Relaxed surfaces of CuGaNi6 (P4/mmm)

Miller indices refer to the conventional cell with roughly a = 3.5 Å, c = 7.1 Å. A slab's termination, or an adsorbate's site, needn't be the most stable one. Unless it was free, the lattice is the bulk crystal's, which may come from another functional.

A (112) slab (6 Cu, 6 Ga and 36 Ni atoms, net moment 18.3 μB), relaxed in r2SCAN:
48
Lattice="4.9843 0 0 0 8.608 0 0 0 24.3187" pbc="T T F"
Ga 0 2.864 6.97
Ni 1.246 0.704 7.125
Ni 3.739 0.704 7.125
Ni 2.492 2.87 7.121
Ni 1.251 5.017 7.144
Ni 3.733 5.017 7.144
Ni 0 7.167 7.139
Cu 2.492 7.162 7.062
Ni 0 1.432 9.102
Ga 2.492 1.426 9.136
Ni 1.234 3.582 9.113
Ni 3.75 3.582 9.113
Cu 0 5.723 9.14
Ni 2.492 5.73 9.118
Ni 1.254 7.858 9.101
Ni 3.73 7.858 9.101
Ni 1.243 2.144 11.148
Ni 3.742 2.144 11.148
Ni 0 4.278 11.145
Cu 2.492 4.28 11.146
Ni 1.25 6.42 11.14
Ni 3.735 6.42 11.14
Ga 0 8.581 11.136
Ni 2.492 8.582 11.143
Ni 1.242 0.695 13.179
Ni 3.742 0.695 13.179
Cu 0 2.835 13.173
Ni 2.492 2.837 13.174
Ni 1.25 4.971 13.171
Ni 3.735 4.971 13.171
Ni 0 7.141 13.176
Ga 2.492 7.141 13.183
Ni 0 1.385 15.201
Cu 2.492 1.392 15.179
Ni 1.258 3.533 15.205
Ni 3.726 3.533 15.205
Ga 0 5.689 15.183
Ni 2.492 5.682 15.216
Ni 1.238 7.865 15.218
Ni 3.746 7.865 15.218
Ni 1.241 2.097 17.174
Ni 3.743 2.097 17.174
Ni 0 4.245 17.198
Ni 1.247 6.411 17.194
Ni 3.738 6.411 17.194
Ni 2.492 8.556 17.18
Ga 2.492 4.251 17.349
Cu 0 8.561 17.256

A (001) slab (2 Cu, 2 Ga and 12 Ni atoms, net moment 6 μB), relaxed in r2SCAN with the first 8 atoms held:
16
Lattice="3.5244 0 0 0 3.5244 0 0 0 26.4051" pbc="T T F"
Ni 1.762 0 10.546
Ni 0 1.762 10.546
Ga 0 0 12.317
Ni 1.762 1.762 12.317
Ni 1.762 0 14.088
Ni 0 1.762 14.088
Cu 0 0 15.826
Ni 1.762 1.762 15.826
Ni 1.762 0 7.097
Ni 0 1.762 7.097
Cu 0 0 8.809
Ni 1.762 1.762 8.771
Ni 1.762 0 17.559
Ni 0 1.762 17.559
Ga 0 0 19.324
Ni 1.762 1.762 19.282

A (113) slab (12 Cu, 12 Ga and 72 Ni atoms, net moment 37.1 μB), relaxed in r2SCAN:
96
Lattice="4.9843 0 0 0 20.5088 0 0 0 24.3739" pbc="T T F"
Ga 0 2.542 7.122
Ni 2.492 2.55 7.213
Ni 1.256 4.588 7.616
Ni 3.728 4.588 7.616
Ni 1.227 14.794 7.651
Ni 3.758 14.794 7.651
Cu 2.492 6.676 7.928
Cu 0 16.881 7.906
Ni 0 6.643 8.007
Ni 2.492 16.842 7.996
Ni 1.245 8.739 8.399
Ni 3.74 8.739 8.399
Ni 1.248 18.941 8.363
Ni 3.736 18.941 8.363
Ga 2.492 0.559 8.641
Ni 0 0.594 8.671
Ga 0 10.875 8.651
Ni 2.492 10.847 8.813
Ni 1.251 12.932 9.178
Ni 3.733 12.932 9.178
Ni 1.24 2.703 9.257
Ni 3.745 2.703 9.257
Cu 0 4.804 9.703
Ni 2.492 4.822 9.685
Ni 0 15.039 9.656
Cu 2.492 15.014 9.693
Ni 1.255 6.903 10.059
Ni 3.73 6.903 10.059
Ni 1.24 17.144 10.052
Ni 3.744 17.144 10.052
Ni 2.492 19.284 10.44
Ni 0 9.04 10.469
Ga 2.492 9.03 10.5
Ga 0 19.292 10.453
Ni 1.252 0.888 10.863
Ni 3.732 0.888 10.863
Ni 1.233 11.147 10.903
Ni 3.751 11.147 10.903
Cu 0 13.24 11.332
Ni 2.492 13.234 11.35
Ni 0 2.981 11.378
Cu 2.492 2.994 11.374
Ni 1.245 5.087 11.799
Ni 3.739 5.087 11.799
Ni 1.246 15.341 11.773
Ni 3.739 15.341 11.773
Ga 0 7.204 12.192
Ni 2.492 7.2 12.199
Ni 0 17.464 12.175
Ga 2.492 17.46 12.182
Ni 1.246 9.323 12.601
Ni 3.738 9.323 12.601
Ni 1.247 19.578 12.575
Ni 3.738 19.578 12.575
Cu 0 1.161 12.999
Ni 2.492 1.174 12.996
Ni 0 11.431 13.024
Cu 2.492 11.425 13.042
Ni 1.24 3.267 13.511
Ni 3.744 3.267 13.511
Ni 1.259 13.518 13.471
Ni 3.725 13.518 13.471
Ni 0 5.381 13.933
Ga 2.492 5.372 13.921
Ga 0 15.635 13.874
Ni 2.492 15.624 13.905
Ni 1.252 7.52 14.322
Ni 3.732 7.52 14.322
Ni 1.238 17.761 14.315
Ni 3.747 17.761 14.315
Ni 2.492 9.625 14.718
Cu 0 9.651 14.681
Ni 0 19.842 14.688
Cu 2.492 19.86 14.671
Ni 1.253 1.453 15.116
Ni 3.732 1.453 15.116
Ni 1.241 11.733 15.196
Ni 3.744 11.733 15.196
Ni 0 13.817 15.561
Ga 0 3.596 15.733
Ni 2.492 3.562 15.703
Ga 2.492 13.789 15.723
Ni 1.244 5.723 16.01
Ni 3.74 5.723 16.01
Ni 1.247 15.925 15.975
Ni 3.737 15.925 15.975
Ni 0 7.823 16.378
Cu 0 17.989 16.446
Ni 2.492 18.021 16.367
Cu 2.492 7.783 16.468
Ni 1.266 9.87 16.723
Ni 3.719 9.87 16.723
Ni 1.236 20.076 16.758
Ni 3.748 20.076 16.758
Ni 0 1.606 17.161
Ga 2.492 1.613 17.252

A (111) slab (10 Cu, 10 Ga and 60 Ni atoms, net moment 31.1 μB), relaxed in r2SCAN:
80
Lattice="4.9843 0 0 0 14.8951 0 0 0 25.8824" pbc="T T F"
Cu 0 14.841 7.163
Ni 2.492 14.821 7.208
Ni 1.242 5.303 7.798
Ni 3.742 5.303 7.798
Ni 1.245 12.828 7.757
Ni 3.74 12.828 7.757
Ga 0 3.206 8.094
Ga 2.492 10.726 8.148
Ni 2.492 3.295 8.254
Ni 0 10.781 8.299
Ni 1.25 1.236 8.806
Ni 3.735 1.236 8.806
Ni 1.251 8.713 8.852
Ni 3.733 8.713 8.852
Cu 0 6.676 9.369
Ni 2.492 6.652 9.377
Ni 0 14.063 9.469
Cu 2.492 14.071 9.49
Ni 1.236 4.561 10.002
Ni 3.748 4.561 10.002
Ni 1.259 11.993 10.039
Ni 3.726 11.993 10.039
Ni 0 2.481 10.565
Ga 2.492 2.465 10.595
Ga 0 9.925 10.62
Ni 2.492 9.924 10.582
Ni 1.241 0.398 11.19
Ni 3.743 0.398 11.19
Ni 1.246 7.831 11.16
Ni 3.738 7.831 11.16
Ni 0 5.776 11.741
Cu 2.492 5.781 11.751
Cu 0 13.229 11.793
Ni 2.492 13.225 11.79
Ni 1.244 3.722 12.342
Ni 3.741 3.722 12.342
Ni 1.25 11.168 12.377
Ni 3.734 11.168 12.377
Ga 0 1.639 12.941
Ni 2.492 1.639 12.941
Ni 0 9.086 12.941
Ga 2.492 9.086 12.941
Ni 1.25 7.005 13.506
Ni 3.734 7.005 13.506
Ni 1.244 14.451 13.541
Ni 3.741 14.451 13.541
Cu 0 4.944 14.09
Ni 2.492 4.948 14.093
Ni 0 12.397 14.141
Cu 2.492 12.392 14.131
Ni 1.241 2.879 14.692
Ni 3.743 2.879 14.692
Ni 1.246 10.341 14.722
Ni 3.738 10.341 14.722
Ni 0 0.797 15.318
Ga 2.492 0.813 15.287
Ga 0 8.248 15.262
Ni 2.492 8.249 15.3
Ni 1.259 6.18 15.843
Ni 3.726 6.18 15.843
Ni 1.236 13.612 15.881
Ni 3.748 13.612 15.881
Ni 0 4.109 16.414
Cu 2.492 4.102 16.392
Cu 0 11.496 16.514
Ni 2.492 11.521 16.506
Ni 1.251 9.46 17.03
Ni 3.733 9.46 17.03
Ni 1.25 2.041 17.076
Ni 3.735 2.041 17.076
Ni 0 7.392 17.583
Ni 2.492 14.878 17.628
Ga 2.492 7.447 17.734
Ga 0 0.072 17.788
Ni 1.245 5.345 18.125
Ni 3.74 5.345 18.125
Ni 1.242 12.87 18.084
Ni 3.742 12.87 18.084
Cu 0 3.331 18.719
Ni 2.492 3.352 18.675
